Relaxed structures from a DFT study of NH2 adsorbed on Mo(110) precovered with 1.7 (Cp) per nm²

They can include metastable forms and reference structures, such as a clean host or a free molecule. Learned potentials proposed many of the starting structures, and made any amorphous part.

A slab (C15H17Mo100N), relaxed in rev-vdW-DF2 with the first 50 atoms held:
133
Lattice="13.6343 0 0 -4.5448 12.8545 0 0 0 22.5" pbc="T T F"
Mo 0 0 6
Mo 2.727 0 6
Mo 5.454 0 6
Mo 8.181 0 6
Mo 10.907 0 6
Mo -0.909 2.571 6
Mo 1.818 2.571 6
Mo 4.545 2.571 6
Mo 7.272 2.571 6
Mo 9.998 2.571 6
Mo -1.818 5.142 6
Mo 0.909 5.142 6
Mo 3.636 5.142 6
Mo 6.363 5.142 6
Mo 9.089 5.142 6
Mo -2.727 7.713 6
Mo 0 7.713 6
Mo 2.727 7.713 6
Mo 5.454 7.713 6
Mo 8.181 7.713 6
Mo -3.636 10.284 6
Mo -0.909 10.284 6
Mo 1.818 10.284 6
Mo 4.545 10.284 6
Mo 7.272 10.284 6
Mo 0.909 1.286 8.226
Mo 3.636 1.286 8.226
Mo 6.363 1.286 8.226
Mo 9.089 1.286 8.226
Mo 11.816 1.286 8.226
Mo 0 3.856 8.226
Mo 2.727 3.856 8.226
Mo 5.454 3.856 8.226
Mo 8.181 3.856 8.226
Mo 10.907 3.856 8.226
Mo -0.909 6.427 8.226
Mo 1.818 6.427 8.226
Mo 4.545 6.427 8.226
Mo 7.272 6.427 8.226
Mo 9.999 6.427 8.226
Mo -1.818 8.998 8.226
Mo 0.909 8.998 8.226
Mo 3.636 8.998 8.226
Mo 6.363 8.998 8.226
Mo 9.089 8.998 8.226
Mo -2.727 11.569 8.226
Mo 0 11.569 8.226
Mo 2.727 11.569 8.226
Mo 5.454 11.569 8.226
Mo 8.181 11.569 8.226
Mo 8.208 0.001 10.423
Mo 1.811 2.551 10.444
Mo 9.984 2.589 10.44
Mo 3.65 5.138 10.435
Mo -0.01 7.708 10.435
Mo 5.422 7.71 10.431
Mo 1.823 10.303 10.443
Mo 7.261 10.266 10.438
Mo 9.084 12.844 10.411
Mo 5.45 0.015 10.465
Mo 10.926 -0.001 10.472
Mo 4.52 2.583 10.469
Mo 7.258 2.575 10.466
Mo 12.714 2.572 10.46
Mo -1.802 5.142 10.468
Mo 0.927 5.128 10.479
Mo 6.383 5.131 10.477
Mo 9.109 5.134 10.452
Mo 2.7 7.721 10.472
Mo 8.175 7.708 10.459
Mo 10.893 7.723 10.466
Mo -0.887 10.27 10.453
Mo 4.542 10.284 10.453
Mo 9.989 10.294 10.464
Mo -1.806 12.833 10.462
Mo 6.356 1.266 12.532
Mo 11.783 1.353 12.544
Mo 1.813 6.417 12.544
Mo 4.561 6.45 12.543
Mo 7.311 6.455 12.539
Mo -2.673 11.541 12.539
Mo 0.927 1.316 12.577
Mo 9.074 1.299 12.558
Mo 10.885 3.868 12.61
Mo -0.919 6.412 12.568
Mo 9.983 6.419 12.6
Mo -1.851 8.983 12.559
Mo 6.371 9.031 12.618
Mo 2.727 11.544 12.613
Mo 3.6 1.271 12.693
Mo 0.015 3.816 12.71
Mo 8.196 3.81 12.71
Mo 2.779 3.882 12.711
Mo 5.499 3.922 12.653
Mo 0.874 8.967 12.702
Mo 3.594 9.022 12.67
Mo 9.051 9.001 12.707
Mo 0.039 11.571 12.71
Mo 5.494 11.555 12.663
Mo 8.217 11.613 12.667
N 6.814 3.858 14.395
C 1.991 1.523 14.636
C 0.765 2.397 14.644
C 7.537 9.308 14.644
C 6.297 10.163 14.645
C 1.579 11.299 14.646
C 2.35 9.038 14.746
C 8.685 10.243 14.729
C 2.818 10.443 14.653
C 6.763 11.57 14.724
C 3.156 2.434 14.755
C 1.251 3.792 14.757
C 0.43 10.367 14.755
C 2.687 3.79 14.941
C 0.918 9.019 14.939
C 8.197 11.595 14.902
H 6.882 3.031 14.996
H 6.79 4.686 14.998
H 2.974 8.232 15.146
H 9.654 9.945 15.142
H 6.142 12.378 15.126
H 1.974 0.601 15.227
H -0.098 2.082 15.237
H 4.113 2.115 15.178
H 0.636 4.594 15.18
H -0.537 10.668 15.167
H 1.586 12.214 15.245
H 7.537 8.405 15.261
H 5.468 9.841 15.281
H 3.651 10.771 15.281
H 3.25 4.575 15.444
H 0.363 8.218 15.423
H 8.748 12.395 15.395

A slab (C15H17Mo100N), relaxed in rev-vdW-DF2 with the first 50 atoms held:
133
Lattice="13.6343 0 0 -4.5448 12.8545 0 0 0 22.5" pbc="T T F"
Mo 0 0 6
Mo 2.727 0 6
Mo 5.454 0 6
Mo 8.181 0 6
Mo 10.907 0 6
Mo -0.909 2.571 6
Mo 1.818 2.571 6
Mo 4.545 2.571 6
Mo 7.272 2.571 6
Mo 9.998 2.571 6
Mo -1.818 5.142 6
Mo 0.909 5.142 6
Mo 3.636 5.142 6
Mo 6.363 5.142 6
Mo 9.089 5.142 6
Mo -2.727 7.713 6
Mo 0 7.713 6
Mo 2.727 7.713 6
Mo 5.454 7.713 6
Mo 8.181 7.713 6
Mo -3.636 10.284 6
Mo -0.909 10.284 6
Mo 1.818 10.284 6
Mo 4.545 10.284 6
Mo 7.272 10.284 6
Mo 0.909 1.286 8.226
Mo 3.636 1.286 8.226
Mo 6.363 1.286 8.226
Mo 9.089 1.286 8.226
Mo 11.816 1.286 8.226
Mo 0 3.856 8.226
Mo 2.727 3.856 8.226
Mo 5.454 3.856 8.226
Mo 8.181 3.856 8.226
Mo 10.907 3.856 8.226
Mo -0.909 6.427 8.226
Mo 1.818 6.427 8.226
Mo 4.545 6.427 8.226
Mo 7.272 6.427 8.226
Mo 9.999 6.427 8.226
Mo -1.818 8.998 8.226
Mo 0.909 8.998 8.226
Mo 3.636 8.998 8.226
Mo 6.363 8.998 8.226
Mo 9.089 8.998 8.226
Mo -2.727 11.569 8.226
Mo 0 11.569 8.226
Mo 2.727 11.569 8.226
Mo 5.454 11.569 8.226
Mo 8.181 11.569 8.226
Mo 0.016 0.015 10.438
Mo 2.73 0.015 10.447
Mo 10.004 2.546 10.434
Mo 1.811 2.603 10.439
Mo 3.637 5.128 10.438
Mo 11.797 5.131 10.444
Mo 0.002 7.725 10.437
Mo 5.469 7.724 10.445
Mo 7.281 10.288 10.408
Mo 8.156 0.013 10.455
Mo -0.908 2.572 10.457
Mo 4.56 2.564 10.467
Mo 7.268 2.586 10.451
Mo 9.075 5.141 10.463
Mo 0.893 5.162 10.476
Mo 6.349 5.155 10.47
Mo -2.709 7.697 10.452
Mo 2.743 7.699 10.48
Mo 8.202 7.705 10.463
Mo -0.925 10.293 10.465
Mo 1.831 10.261 10.469
Mo 4.532 10.288 10.458
Mo 9.984 10.288 10.464
Mo 0.926 12.84 10.466
Mo 6.37 12.836 10.464
Mo 9.107 1.304 12.539
Mo 1.827 6.434 12.543
Mo 9.133 8.957 12.54
Mo 5.386 11.589 12.539
Mo 0.886 1.27 12.62
Mo 3.659 1.254 12.571
Mo 2.725 3.843 12.555
Mo 5.471 3.805 12.575
Mo 8.148 3.843 12.564
Mo 10.927 3.865 12.618
Mo -1.825 9.024 12.555
Mo 0.917 9.011 12.571
Mo 6.339 8.966 12.577
Mo -0.052 11.565 12.567
Mo 6.324 1.256 12.698
Mo 11.849 1.25 12.663
Mo -0.041 3.89 12.673
Mo 4.524 6.386 12.708
Mo 9.998 6.377 12.706
Mo -0.894 6.474 12.699
Mo 7.269 6.458 12.707
Mo 3.677 9.013 12.712
Mo 8.152 11.518 12.663
Mo -2.746 11.615 12.707
Mo 2.762 11.576 12.71
N 2.259 12.852 14.397
C 1.016 0.069 14.642
C -0.206 0.952 14.643
C 10.775 5.03 14.645
C 6.499 7.888 14.635
C 5.264 8.753 14.639
C 12.259 0.04 14.722
C 12.001 4.154 14.654
C -4.026 11.529 14.733
C -0.47 5.068 14.753
C 11.265 6.426 14.753
C 6.026 6.488 14.758
C 4.112 7.828 14.762
C -0.937 6.422 14.941
C 4.593 6.479 14.947
C 8.172 11.536 14.902
H 7.597 0.23 15.002
H 1.455 12.633 14.994
H 11.288 0.355 15.12
H -3.421 10.717 15.148
H 9.916 4.715 15.246
H 0.498 4.754 15.156
H 6.645 5.688 15.177
H 10.654 7.237 15.161
H 3.15 8.141 15.18
H 7.359 8.213 15.23
H 5.273 9.672 15.233
H 1.869 0.373 15.254
H -0.182 1.837 15.285
H 11.974 3.259 15.283
H 4.039 5.681 15.438
H -0.37 7.219 15.417
H 7.6 10.748 15.39

A slab (C15H17Mo100N), relaxed in rev-vdW-DF2 with the first 50 atoms held:
133
Lattice="13.6343 0 0 -4.5448 12.8545 0 0 0 22.5" pbc="T T F"
Mo 0 0 6
Mo 2.727 0 6
Mo 5.454 0 6
Mo 8.181 0 6
Mo 10.907 0 6
Mo -0.909 2.571 6
Mo 1.818 2.571 6
Mo 4.545 2.571 6
Mo 7.272 2.571 6
Mo 9.998 2.571 6
Mo -1.818 5.142 6
Mo 0.909 5.142 6
Mo 3.636 5.142 6
Mo 6.363 5.142 6
Mo 9.089 5.142 6
Mo -2.727 7.713 6
Mo 0 7.713 6
Mo 2.727 7.713 6
Mo 5.454 7.713 6
Mo 8.181 7.713 6
Mo -3.636 10.284 6
Mo -0.909 10.284 6
Mo 1.818 10.284 6
Mo 4.545 10.284 6
Mo 7.272 10.284 6
Mo 0.909 1.286 8.226
Mo 3.636 1.286 8.226
Mo 6.363 1.286 8.226
Mo 9.089 1.286 8.226
Mo 11.816 1.286 8.226
Mo 0 3.856 8.226
Mo 2.727 3.856 8.226
Mo 5.454 3.856 8.226
Mo 8.181 3.856 8.226
Mo 10.907 3.856 8.226
Mo -0.909 6.427 8.226
Mo 1.818 6.427 8.226
Mo 4.545 6.427 8.226
Mo 7.272 6.427 8.226
Mo 9.999 6.427 8.226
Mo -1.818 8.998 8.226
Mo 0.909 8.998 8.226
Mo 3.636 8.998 8.226
Mo 6.363 8.998 8.226
Mo 9.089 8.998 8.226
Mo -2.727 11.569 8.226
Mo 0 11.569 8.226
Mo 2.727 11.569 8.226
Mo 5.454 11.569 8.226
Mo 8.181 11.569 8.226
Mo 5.441 0.007 10.442
Mo -0.901 2.577 10.437
Mo 4.542 2.578 10.45
Mo 0.881 5.135 10.441
Mo 9.091 5.135 10.431
Mo -2.721 7.734 10.443
Mo 2.717 7.69 10.435
Mo -0.885 10.285 10.43
Mo 4.541 10.272 10.407
Mo 6.36 12.837 10.441
Mo 13.62 0.012 10.47
Mo 1.826 2.567 10.47
Mo 7.276 2.58 10.476
Mo 10.01 2.572 10.479
Mo 3.632 5.125 10.458
Mo 6.358 5.144 10.477
Mo 11.795 5.153 10.476
Mo -0.002 7.711 10.455
Mo 5.442 7.724 10.457
Mo 8.202 7.699 10.456
Mo -3.64 10.296 10.462
Mo 1.835 10.28 10.476
Mo 7.287 10.267 10.463
Mo -1.821 12.85 10.452
Mo 3.631 12.852 10.451
Mo 0.011 3.865 12.549
Mo 10.885 3.851 12.548
Mo 7.26 6.467 12.52
Mo 6.41 8.985 12.536
Mo 2.7 11.622 12.549
Mo 6.341 1.242 12.56
Mo 0.951 1.293 12.569
Mo 3.655 1.295 12.608
Mo 2.775 3.834 12.588
Mo 1.827 6.449 12.618
Mo -1.817 8.98 12.617
Mo -2.721 11.601 12.567
Mo -0.016 11.58 12.57
Mo 5.474 11.6 12.575
Mo 9.096 1.241 12.696
Mo 11.854 1.315 12.709
Mo 8.162 3.806 12.654
Mo 5.441 3.902 12.703
Mo -0.944 6.448 12.666
Mo 4.502 6.434 12.697
Mo 9.973 6.405 12.689
Mo 0.946 8.983 12.662
Mo 3.671 9.039 12.666
Mo 9.143 9.018 12.712
Mo 8.15 11.559 12.71
N 6.834 3.851 14.383
C 2.983 6.729 14.639
C 1.746 7.586 14.645
C 6.54 11.81 14.633
C 5.312 12.685 14.633
C 10.345 1.226 14.75
C 4.133 7.667 14.72
C -1.727 7.886 14.659
C -2.969 8.736 14.652
C 2.208 8.991 14.735
C -2.184 6.481 14.76
C 9.522 7.798 14.757
C 7.703 12.724 14.757
C 11.777 1.223 14.945
C 10.02 6.454 14.938
C 3.643 9.017 14.902
H 6.851 3.018 14.981
H 6.77 4.674 14.993
H 5.103 7.373 15.133
H 1.587 9.797 15.138
H 9.732 2.033 15.164
H -1.555 5.678 15.158
H 8.552 8.092 15.167
H 6.52 10.891 15.229
H 4.451 12.372 15.232
H 8.662 12.407 15.18
H 2.983 5.826 15.255
H 0.911 7.261 15.271
H -0.889 8.22 15.275
H -2.966 9.652 15.25
H 12.34 2.01 15.443
H 9.466 5.638 15.4
H 4.194 9.817 15.395

A slab (C15H17Mo100N), relaxed in rev-vdW-DF2 with the first 50 atoms held:
133
Lattice="13.6343 0 0 -4.5448 12.8545 0 0 0 22.5" pbc="T T F"
Mo 0 0 6
Mo 2.727 0 6
Mo 5.454 0 6
Mo 8.181 0 6
Mo 10.907 0 6
Mo -0.909 2.571 6
Mo 1.818 2.571 6
Mo 4.545 2.571 6
Mo 7.272 2.571 6
Mo 9.998 2.571 6
Mo -1.818 5.142 6
Mo 0.909 5.142 6
Mo 3.636 5.142 6
Mo 6.363 5.142 6
Mo 9.089 5.142 6
Mo -2.727 7.713 6
Mo 0 7.713 6
Mo 2.727 7.713 6
Mo 5.454 7.713 6
Mo 8.181 7.713 6
Mo -3.636 10.284 6
Mo -0.909 10.284 6
Mo 1.818 10.284 6
Mo 4.545 10.284 6
Mo 7.272 10.284 6
Mo 0.909 1.286 8.226
Mo 3.636 1.286 8.226
Mo 6.363 1.286 8.226
Mo 9.089 1.286 8.226
Mo 11.816 1.286 8.226
Mo 0 3.856 8.226
Mo 2.727 3.856 8.226
Mo 5.454 3.856 8.226
Mo 8.181 3.856 8.226
Mo 10.907 3.856 8.226
Mo -0.909 6.427 8.226
Mo 1.818 6.427 8.226
Mo 4.545 6.427 8.226
Mo 7.272 6.427 8.226
Mo 9.999 6.427 8.226
Mo -1.818 8.998 8.226
Mo 0.909 8.998 8.226
Mo 3.636 8.998 8.226
Mo 6.363 8.998 8.226
Mo 9.089 8.998 8.226
Mo -2.727 11.569 8.226
Mo 0 11.569 8.226
Mo 2.727 11.569 8.226
Mo 5.454 11.569 8.226
Mo 8.181 11.569 8.226
Mo 10.922 -0.001 10.444
Mo 4.55 2.583 10.441
Mo 7.266 2.551 10.427
Mo 0.901 5.136 10.425
Mo 9.074 5.128 10.443
Mo -2.729 7.723 10.441
Mo 2.734 7.729 10.443
Mo 4.553 10.298 10.405
Mo 9.973 10.283 10.444
Mo -1.822 12.842 10.44
Mo 5.44 0.01 10.467
Mo 13.623 0.009 10.459
Mo -0.907 2.574 10.475
Mo 1.829 2.563 10.476
Mo 10.006 2.563 10.456
Mo 6.341 5.141 10.462
Mo 3.613 5.159 10.472
Mo 11.8 5.154 10.477
Mo 0.02 7.697 10.47
Mo 5.47 7.707 10.463
Mo 8.201 7.691 10.467
Mo -0.899 10.265 10.456
Mo 1.808 10.297 10.457
Mo 7.28 10.277 10.47
Mo 3.641 12.853 10.454
Mo 2.714 3.866 12.545
Mo 5.438 3.864 12.546
Mo -0.908 6.427 12.546
Mo -1.808 8.999 12.539
Mo 6.332 8.975 12.522
Mo 6.412 1.297 12.55
Mo 9.131 1.27 12.573
Mo 11.828 1.251 12.613
Mo -0.01 3.857 12.556
Mo 8.199 3.865 12.601
Mo 3.618 8.981 12.6
Mo 9.138 9.059 12.637
Mo -2.68 11.627 12.569
Mo 2.727 11.589 12.561
Mo 5.441 11.563 12.567
Mo 0.92 1.254 12.71
Mo 3.674 1.327 12.697
Mo 10.861 3.861 12.713
Mo 1.793 6.4 12.704
Mo 7.271 6.384 12.697
Mo 4.539 6.465 12.714
Mo 9.999 6.474 12.709
Mo 0.947 9.02 12.711
Mo -0.017 11.567 12.705
Mo 8.106 11.551 12.673
N 8.58 10.246 14.373
C 8.053 4.968 14.644
C 3.758 7.867 14.646
C 2.532 8.744 14.646
C -1.602 11.864 14.624
C -2.825 12.751 14.625
C 2.217 1.286 14.744
C 9.288 4.106 14.655
C -0.434 12.77 14.745
C 10.439 5.032 14.755
C 8.52 6.371 14.755
C 3.273 6.472 14.76
C 1.371 7.83 14.757
C 3.651 1.274 14.931
C 9.956 6.386 14.937
C 1.839 6.474 14.943
H 7.771 10.005 14.954
H 9.357 10.481 15
H 1.606 2.093 15.16
H 7.19 4.641 15.232
H 11.404 4.725 15.174
H 3.886 5.667 15.177
H 7.898 7.168 15.172
H 0.407 8.147 15.169
H 4.618 8.187 15.243
H 2.555 9.66 15.244
H -1.627 10.949 15.226
H 0.527 12.449 15.158
H -3.688 12.453 15.229
H 9.277 3.191 15.253
H 4.221 2.06 15.423
H 1.274 5.684 15.433
H 10.507 7.179 15.439
